Relaxed structures from a DFT study of the gas-phase reaction CH3CH2SH + Si(OH)(OSiH3)3 → H2O + Si(OSiH3)3(SCH2CH3); second reactant: a molecular model of a lone silanol, surface modeled: silica

They can include metastable forms and fragments. Learned potentials proposed many of the starting structures.

The reactants' complex (2 C, 16 H, 4 O, 1 S and 4 Si atoms, singlet), relaxed in ωB97X-D3(BJ):
27
pbc="F F F"
C -1.023 2.736 0.492
H -0.801 1.844 1.097
H -2.11 2.775 0.317
H -0.746 3.624 1.083
C -0.276 2.703 -0.833
H -0.562 1.818 -1.422
H -0.497 3.589 -1.446
S 1.524 2.553 -0.664
H 1.714 3.619 0.131
O 1.181 -0.079 1.281
H 1.479 0.771 0.913
Si 0.585 -1.131 0.193
O -0.846 -0.641 -0.422
Si -2.41 -0.744 0.071
H -3.174 0.316 -0.633
H -2.972 -2.073 -0.275
H -2.505 -0.533 1.538
O 1.583 -1.301 -1.074
Si 1.412 -1.08 -2.694
H 0.43 -2.044 -3.251
H 0.946 0.302 -2.979
H 2.736 -1.293 -3.324
O 0.364 -2.531 0.977
Si 0.882 -3.151 2.412
H 0.51 -4.586 2.435
H 0.22 -2.449 3.54
H 2.355 -3.014 2.535
